Relaxed structures from a DFT study of Be on Ga's site at the perfect screw dislocation in GaP (F-43m)

They can include metastable forms and reference structures, such as a clean host or a free molecule. Learned potentials proposed many of the starting structures, and made any amorphous part.

The defect in the dipole's cell (BeGa287P288, charge -1), relaxed in r2SCAN:
576
Lattice="20.4179 -18.8984 1.9269 19.8643 18.8984 -1.9277 0 0 15.4207" pbc="T T T"
Ga 28.936 9.835 -0.939
P 13.336 8.987 -0.705
P 26.698 9.098 -0.727
Ga 13.315 6.631 -0.638
Ga 24.433 13.025 -0.571
P 17.8 5.899 -0.475
P 24.478 5.947 -0.54
Ga 20.01 6.76 -0.454
Ga 15.582 9.771 -0.523
Ga 22.169 9.849 -0.532
P 15.545 12.138 -0.534
P 22.214 12.218 -0.48
P 19.937 9.108 -0.388
Ga 17.782 12.916 -0.408
Ga 17.827 3.548 -0.339
P 17.737 15.291 -0.304
Ga 19.94 16.126 -0.278
Ga 39.156 0.381 0.026
P 19.871 18.486 -0.027
Ga 5.562 0.458 0.098
Ga 28.859 0.523 0.232
P 24.704 -3.513 0.377
Ga 13.574 -2.839 0.368
P 5.475 2.806 0.371
Ga 34.588 3.467 0.408
Ga 26.93 -2.698 0.466
P 32.367 2.629 0.565
Ga 7.7 3.556 0.609
Ga 11.345 -6.053 0.742
P 11.393 -3.734 0.662
P 7.702 5.927 0.712
P 29.226 -6.677 0.815
Ga 30.075 6.684 0.866
P 30.079 9.048 0.941
Ga 9.937 6.672 1.029
P 9.945 9.038 0.951
P 9.086 -6.702 1.072
Ga 31.449 -5.909 1.159
P 31.424 -3.512 1.249
Ga 27.829 3.673 1.243
P 27.823 6.003 1.167
Ga 12.192 9.778 1.168
Ga 25.57 9.88 1.239
P 12.244 2.686 1.295
P 14.457 5.873 1.327
P 25.585 12.248 1.309
Ga 16.68 6.72 1.423
Ga 23.352 6.736 1.394
P 16.797 9.068 1.376
P 23.345 9.094 1.366
Be 18.883 9.824 1.422
Ga 14.42 12.921 1.376
P 4.549 -3.505 1.521
Ga 33.673 -2.814 1.526
Ga 6.759 -2.667 1.453
P 10.303 -0.55 1.502
P 25.626 2.799 1.52
Ga 14.462 3.512 1.47
P 21.133 5.93 1.47
P 18.872 12.034 1.469
Ga 21.036 12.956 1.465
P 18.95 2.747 1.623
Ga 21.161 3.576 1.607
P 21.05 15.329 1.617
P 33.526 -0.461 1.828
Ga 12.442 0.36 1.844
Ga 25.587 0.429 1.827
P 16.824 -0.431 1.949
P 23.406 -0.377 1.912
Ga 2.196 0.416 1.928
Ga 19.029 0.397 1.899
Ga 35.775 0.353 1.929
P 6.684 -0.326 2.006
P 19.225 -16.159 2.201
Ga 21.439 -15.339 2.218
P 21.336 -3.545 2.202
Ga 16.885 -2.787 2.189
Ga 23.549 -2.723 2.241
P 19.146 -6.715 2.349
P 14.672 -3.603 2.314
P 35.729 2.703 2.29
Ga 4.361 3.585 2.311
P 21.416 -12.978 2.351
Ga 16.935 -12.251 2.393
Ga 23.639 -12.172 2.424
P 16.93 -9.886 2.444
Ga 19.155 -9.077 2.397
Ga 14.68 -5.962 2.443
Ga 21.368 -5.904 2.354
P 14.708 -13.06 2.487
P 23.637 -9.808 2.452
P 25.867 -6.639 2.511
P 28.13 -3.484 2.527
Ga 10.193 -2.8 2.499
Ga 25.864 -9.002 2.582
P 8.826 2.886 2.622
Ga 31.218 3.494 2.625
Ga 12.453 -9.109 2.651
P 12.459 -6.753 2.666
Ga 28.109 -5.861 2.687
P 31.22 5.865 2.722
Ga 8.742 0.564 2.895
Ga 28.886 0.562 2.85
Ga 28.941 9.853 2.918
P 11.084 5.873 3.022
P 32.607 -6.76 3.079
Ga 7.955 -5.865 3.059
P 28.965 2.883 3.124
Ga 11.08 3.502 3.119
Ga 26.702 6.74 3.144
P 13.322 9.021 3.139
P 26.704 9.1 3.138
P 7.985 -3.487 3.22
Ga 30.343 -2.803 3.247
Ga 13.316 6.656 3.208
P 19.933 9.099 3.228
Ga 15.575 9.784 3.24
P 24.479 5.952 3.315
Ga 22.167 9.844 3.298
P 15.534 12.152 3.316
Ga 24.432 13.017 3.275
P 34.818 -3.612 3.431
Ga 24.5 3.595 3.436
P 17.794 5.889 3.367
Ga 20.005 6.754 3.375
P 22.214 12.212 3.359
Ga 17.776 12.927 3.356
Ga 3.393 -2.739 3.506
P 15.593 2.708 3.455
Ga 17.815 3.534 3.513
P 17.722 15.301 3.541
Ga 37.035 -2.803 3.556
P 22.286 2.783 3.551
Ga 19.927 16.132 3.57
P 26.827 -0.325 3.742
P 3.262 -0.386 3.836
P 20.149 -0.403 3.847
P 36.965 -0.441 3.797
Ga 15.631 0.364 3.817
Ga 22.34 0.43 3.819
Ga 39.169 0.383 3.847
P 19.845 18.492 3.839
P 13.384 -0.456 3.918
Ga 5.441 0.422 3.919
Ga 32.585 0.351 3.901
P 22.564 -16.125 4.122
P 18.009 -3.579 4.129
Ga 20.221 -2.756 4.102
Ga 18.088 -15.383 4.158
P 24.695 -3.498 4.229
Ga 13.523 -2.806 4.221
P 30.445 -0.553 4.244
P 5.485 2.796 4.228
P 18.065 -13.019 4.3
Ga 20.289 -12.207 4.286
P 20.282 -9.844 4.326
P 22.5 -6.672 4.306
Ga 18.029 -5.938 4.271
Ga 26.91 -2.663 4.295
Ga 34.596 3.492 4.28
P 24.76 -12.954 4.357
Ga 15.812 -9.108 4.389
Ga 22.509 -9.036 4.364
P 15.81 -6.748 4.355
Ga 24.728 -5.862 4.395
Ga 13.588 -12.27 4.46
Ga 26.986 -12.167 4.528
P 13.589 -9.911 4.529
P 26.987 -9.808 4.533
P 11.277 -3.509 4.497
P 32.379 2.678 4.452
Ga 7.689 3.672 4.504
Ga 11.295 -5.905 4.59
P 7.686 6.003 4.581
P 29.233 -6.701 4.673
Ga 30.07 6.67 4.714
Ga 29.227 -9.062 4.753
P 9.951 9.049 4.807
P 30.076 9.037 4.789
P 9.077 -6.676 4.932
Ga 9.942 6.685 4.883
Ga 31.498 -6.057 5.002
P 27.839 5.928 5.032
Ga 12.196 9.788 5.048
P 31.538 -3.737 5.084
Ga 27.839 3.557 5.137
Ga 25.559 9.885 5.088
P 12.227 2.633 5.179
P 14.437 5.843 5.177
Ga 23.35 6.729 5.249
P 16.662 9.019 5.216
P 23.334 9.088 5.207
Ga 18.902 9.809 5.219
P 25.569 12.245 5.165
Ga 14.418 12.92 5.237
Ga 6.779 -2.703 5.28
Ga 14.449 3.476 5.332
P 21.127 5.935 5.31
Ga 16.667 6.658 5.27
P 18.872 12.178 5.31
Ga 21.092 12.988 5.308
P 4.557 -3.519 5.367
Ga 33.724 -2.849 5.377
P 25.615 2.808 5.375
Ga 8.713 0.521 5.513
P 18.948 2.747 5.471
Ga 21.159 3.578 5.452
P 21.068 15.354 5.462
Ga 25.705 0.462 5.648
P 33.783 -0.49 5.701
P 16.82 -0.438 5.744
Ga 19.015 0.394 5.721
P 6.576 -0.375 5.793
P 23.488 -0.362 5.763
Ga 2.188 0.417 5.812
Ga 35.935 0.358 5.787
Ga 12.352 0.321 5.913
Ga 16.877 -2.791 6.029
P 19.225 -16.16 6.05
Ga 21.439 -15.344 6.067
P 14.666 -3.611 6.137
P 21.347 -3.537 6.065
Ga 23.563 -2.711 6.104
P 35.758 2.702 6.14
P 21.417 -12.982 6.204
P 19.151 -6.709 6.209
Ga 21.375 -5.897 6.213
Ga 4.357 3.584 6.15
Ga 16.941 -12.241 6.252
Ga 23.64 -12.175 6.279
P 16.934 -9.878 6.305
P 23.633 -9.814 6.306
Ga 19.159 -9.071 6.255
Ga 14.678 -5.97 6.283
P 14.716 -13.042 6.354
Ga 25.864 -9.023 6.432
P 25.855 -6.66 6.36
P 28.09 -3.515 6.351
P 8.82 2.761 6.412
Ga 12.449 -9.115 6.473
P 12.45 -6.754 6.462
Ga 28.089 -5.879 6.529
P 30.432 -0.572 6.548
Ga 31.181 3.502 6.507
Ga 10.192 -2.895 6.567
P 31.205 5.871 6.583
Ga 28.935 9.835 6.77
Ga 7.936 -5.878 6.926
Ga 30.341 -2.898 6.889
P 10.289 -0.57 6.908
Ga 11.04 3.5 6.949
P 11.068 5.866 6.873
P 32.602 -6.751 6.993
P 28.962 2.764 7.044
Ga 26.696 6.746 6.971
P 13.317 8.984 6.997
P 26.695 9.099 6.978
P 7.945 -3.514 7.106
Ga 13.312 6.626 7.064
Ga 15.547 9.782 7.132
Ga 24.444 13.03 7.136
P 17.798 5.892 7.227
P 24.478 5.946 7.167
Ga 20.021 6.704 7.24
P 20.001 9.062 7.188
Ga 22.226 9.859 7.159
P 15.537 12.144 7.172
P 22.22 12.224 7.221
Ga 17.761 12.946 7.248
P 34.812 -3.617 7.318
P 15.616 2.711 7.316
Ga 24.495 3.587 7.307
Ga 37.028 -2.809 7.418
Ga 3.416 -2.721 7.352
P 22.277 2.783 7.401
Ga 17.827 3.537 7.369
P 17.734 15.309 7.398
Ga 19.944 16.131 7.424
Ga 32.496 0.314 7.541
Ga 22.33 0.428 7.644
P 36.963 -0.45 7.71
P 3.346 -0.369 7.694
P 20.122 -0.399 7.69
P 26.72 -0.372 7.664
Ga 15.791 0.37 7.668
Ga 39.156 0.381 7.732
P 19.872 18.489 7.682
P 13.64 -0.484 7.755
Ga 5.562 0.458 7.808
Ga 28.859 0.523 7.942
P 22.558 -16.123 7.98
Ga 18.103 -15.372 8.014
P 17.993 -3.572 7.982
Ga 20.207 -2.753 7.953
Ga 20.295 -12.205 8.139
Ga 18.02 -5.933 8.126
P 24.704 -3.512 8.088
Ga 13.574 -2.84 8.078
P 5.475 2.806 8.081
Ga 34.588 3.467 8.118
P 18.074 -13.013 8.155
P 24.762 -12.952 8.215
P 20.286 -9.844 8.181
Ga 15.802 -9.103 8.245
Ga 22.511 -9.037 8.22
P 15.796 -6.739 8.212
P 22.502 -6.677 8.163
Ga 26.93 -2.698 8.177
Ga 13.576 -12.254 8.319
Ga 24.729 -5.872 8.25
P 32.367 2.629 8.275
Ga 7.7 3.555 8.319
Ga 26.983 -12.147 8.412
P 13.57 -9.885 8.385
P 26.99 -9.791 8.401
P 11.392 -3.734 8.371
P 7.702 5.927 8.422
P 29.226 -6.677 8.524
Ga 11.345 -6.053 8.452
Ga 29.236 -9.048 8.611
Ga 30.075 6.684 8.576
Ga 9.937 6.671 8.74
P 9.943 9.037 8.662
P 30.077 9.048 8.651
P 9.085 -6.702 8.781
Ga 31.449 -5.908 8.865
P 27.822 6.003 8.877
Ga 12.188 9.78 8.879
Ga 25.582 9.881 8.949
P 31.424 -3.512 8.959
P 12.239 2.68 9.006
Ga 27.829 3.673 8.953
P 14.441 5.859 9.038
P 25.587 12.249 9.019
Ga 16.67 6.659 9.135
Ga 23.362 6.729 9.104
P 16.66 9.019 9.085
P 23.354 9.09 9.076
Ga 18.887 9.82 9.132
Ga 14.414 12.926 9.087
P 4.552 -3.502 9.23
Ga 33.673 -2.814 9.233
Ga 6.763 -2.665 9.162
P 10.302 -0.552 9.213
P 25.626 2.8 9.23
Ga 14.456 3.498 9.181
P 21.139 5.923 9.18
P 18.87 12.182 9.18
Ga 21.091 12.988 9.175
P 18.949 2.745 9.333
Ga 21.163 3.565 9.317
P 21.058 15.349 9.327
P 33.527 -0.461 9.538
Ga 25.587 0.43 9.538
P 23.406 -0.375 9.622
Ga 2.197 0.419 9.637
Ga 12.44 0.356 9.555
Ga 19.029 0.394 9.609
Ga 35.775 0.352 9.636
P 16.823 -0.432 9.659
P 6.685 -0.325 9.716
P 19.225 -16.159 9.911
Ga 21.439 -15.338 9.927
P 21.335 -3.545 9.913
Ga 16.885 -2.788 9.9
P 14.672 -3.604 10.025
Ga 23.549 -2.722 9.952
P 35.73 2.703 9.999
Ga 4.361 3.586 10.021
P 21.416 -12.977 10.061
Ga 16.935 -12.251 10.104
Ga 23.639 -12.172 10.134
Ga 19.155 -9.077 10.107
P 19.146 -6.715 10.059
Ga 21.368 -5.903 10.065
P 14.708 -13.06 10.198
P 16.93 -9.886 10.155
P 23.638 -9.808 10.163
P 25.867 -6.639 10.222
Ga 14.68 -5.963 10.153
P 28.131 -3.485 10.237
Ga 10.194 -2.801 10.209
Ga 25.866 -9.002 10.292
P 8.825 2.886 10.333
Ga 31.218 3.493 10.335
Ga 12.452 -9.109 10.362
P 12.458 -6.753 10.377
Ga 28.11 -5.862 10.397
P 31.22 5.865 10.433
Ga 8.743 0.564 10.607
Ga 28.886 0.562 10.56
Ga 28.941 9.852 10.63
P 11.082 5.872 10.734
P 32.605 -6.76 10.79
Ga 7.958 -5.865 10.77
P 28.965 2.883 10.834
Ga 11.079 3.5 10.832
P 7.985 -3.487 10.93
Ga 13.314 6.651 10.927
Ga 26.704 6.74 10.855
P 13.306 9.017 10.858
P 26.703 9.101 10.854
Ga 30.343 -2.803 10.958
P 24.481 5.952 11.029
Ga 15.543 9.793 11.005
Ga 22.224 9.852 11.024
P 15.526 12.157 11.03
Ga 24.442 13.021 10.988
P 34.816 -3.61 11.142
Ga 24.501 3.594 11.147
P 17.791 5.881 11.087
Ga 20.016 6.697 11.103
P 20 9.055 11.072
P 22.22 12.216 11.078
Ga 17.753 12.954 11.122
Ga 3.405 -2.728 11.216
P 15.591 2.704 11.167
Ga 17.814 3.523 11.228
Ga 37.031 -2.799 11.266
P 22.285 2.786 11.267
P 17.718 15.319 11.259
Ga 19.931 16.136 11.289
P 3.265 -0.379 11.546
P 36.965 -0.439 11.506
P 26.827 -0.325 11.452
Ga 15.631 0.36 11.529
Ga 22.339 0.431 11.531
P 13.383 -0.457 11.629
P 20.149 -0.402 11.559
Ga 5.445 0.426 11.63
Ga 32.585 0.351 11.611
Ga 39.17 0.383 11.557
P 19.846 18.495 11.55
P 22.564 -16.123 11.832
P 18.009 -3.579 11.84
Ga 20.221 -2.756 11.813
Ga 18.088 -15.383 11.868
P 24.696 -3.498 11.939
Ga 13.523 -2.807 11.932
P 5.487 2.798 11.938
P 18.065 -13.019 12.01
Ga 20.289 -12.207 11.996
P 20.282 -9.844 12.037
P 22.501 -6.672 12.016
Ga 18.029 -5.938 11.982
Ga 26.91 -2.664 12.006
P 30.446 -0.554 11.954
Ga 34.596 3.491 11.99
P 24.76 -12.953 12.068
Ga 15.811 -9.109 12.099
Ga 22.509 -9.035 12.074
P 15.809 -6.748 12.066
Ga 24.728 -5.862 12.105
Ga 13.588 -12.27 12.17
Ga 26.986 -12.166 12.239
P 13.589 -9.911 12.24
P 26.988 -9.808 12.244
P 11.277 -3.509 12.208
P 32.38 2.678 12.162
Ga 7.69 3.673 12.216
Ga 11.295 -5.905 12.301
P 7.687 6.004 12.292
P 29.233 -6.701 12.384
Ga 30.07 6.67 12.424
Ga 29.228 -9.062 12.467
P 9.952 9.049 12.522
P 30.076 9.037 12.5
P 9.077 -6.676 12.644
Ga 9.942 6.685 12.596
Ga 31.498 -6.058 12.717
P 27.839 5.928 12.743
P 31.538 -3.738 12.795
Ga 27.839 3.557 12.847
Ga 12.196 9.786 12.777
Ga 25.56 9.886 12.809
P 12.227 2.633 12.891
P 14.437 5.843 12.891
P 16.663 9.018 12.944
P 23.336 9.088 12.947
P 25.569 12.245 12.881
Ga 6.782 -2.701 12.991
Ga 14.449 3.476 13.046
P 21.128 5.936 13.049
Ga 16.667 6.658 12.996
Ga 23.35 6.73 12.963
Ga 18.902 9.807 13.039
P 18.872 12.177 13.038
Ga 14.418 12.919 12.967
Ga 21.091 12.987 13.034
P 4.559 -3.516 13.079
Ga 33.723 -2.849 13.091
P 25.615 2.808 13.087
Ga 8.714 0.523 13.225
P 18.948 2.747 13.187
Ga 21.159 3.579 13.173
P 21.067 15.353 13.177
P 33.783 -0.491 13.412
Ga 19.015 0.394 13.434
Ga 25.705 0.462 13.359
P 6.577 -0.373 13.504
P 16.819 -0.438 13.456
P 23.488 -0.362 13.474
Ga 2.189 0.418 13.524
Ga 35.936 0.355 13.5
Ga 12.352 0.321 13.624
Ga 16.877 -2.791 13.74
P 19.225 -16.16 13.761
Ga 21.439 -15.344 13.777
P 14.665 -3.611 13.848
P 21.347 -3.537 13.775
Ga 23.563 -2.711 13.814
P 21.417 -12.982 13.914
P 19.151 -6.709 13.92
Ga 21.375 -5.897 13.923
P 35.758 2.7 13.851
Ga 4.357 3.585 13.861
Ga 16.941 -12.241 13.962
Ga 23.64 -12.175 13.989
P 16.934 -9.878 14.015
P 23.633 -9.814 14.017
Ga 19.159 -9.071 13.965
Ga 14.678 -5.97 13.994
P 14.716 -13.043 14.065
Ga 25.864 -9.023 14.143
P 25.856 -6.66 14.07
P 28.09 -3.515 14.061
P 8.822 2.763 14.123
Ga 12.449 -9.115 14.183
P 12.45 -6.754 14.173
Ga 28.089 -5.879 14.241
Ga 31.181 3.501 14.217
Ga 10.192 -2.895 14.278
P 30.432 -0.572 14.259
P 31.205 5.871 14.293
Ga 7.936 -5.878 14.639
Ga 30.341 -2.898 14.601
P 10.29 -0.57 14.619
P 11.071 5.868 14.585
P 32.602 -6.753 14.706
Ga 11.042 3.503 14.662
Ga 26.695 6.746 14.682
P 7.945 -3.514 14.817
P 28.962 2.763 14.754
P 34.812 -3.618 15.031
P 15.618 2.714 15.028
Ga 24.495 3.589 15.018
Ga 37.028 -2.812 15.147
Ga 3.416 -2.721 15.066
P 22.278 2.782 15.116
Ga 32.496 0.314 15.253
P 36.963 -0.451 15.425
P 3.346 -0.369 15.405
P 20.123 -0.399 15.401
P 26.72 -0.372 15.374
Ga 15.791 0.373 15.379
Ga 22.33 0.428 15.356
P 13.641 -0.483 15.466
P 22.558 -16.121 15.691
Ga 18.103 -15.373 15.725
P 17.993 -3.573 15.692
Ga 20.207 -2.752 15.663
Ga 20.295 -12.205 15.85
Ga 18.02 -5.933 15.836
P 18.073 -13.014 15.865
P 24.762 -12.951 15.926
P 20.285 -9.844 15.891
Ga 22.51 -9.038 15.93
P 15.797 -6.739 15.922
P 22.502 -6.677 15.873
Ga 13.576 -12.254 16.029
Ga 15.802 -9.103 15.956
Ga 24.728 -5.872 15.96
Ga 26.983 -12.147 16.123
P 13.57 -9.885 16.096
P 26.989 -9.79 16.112
Ga 29.234 -9.048 16.324
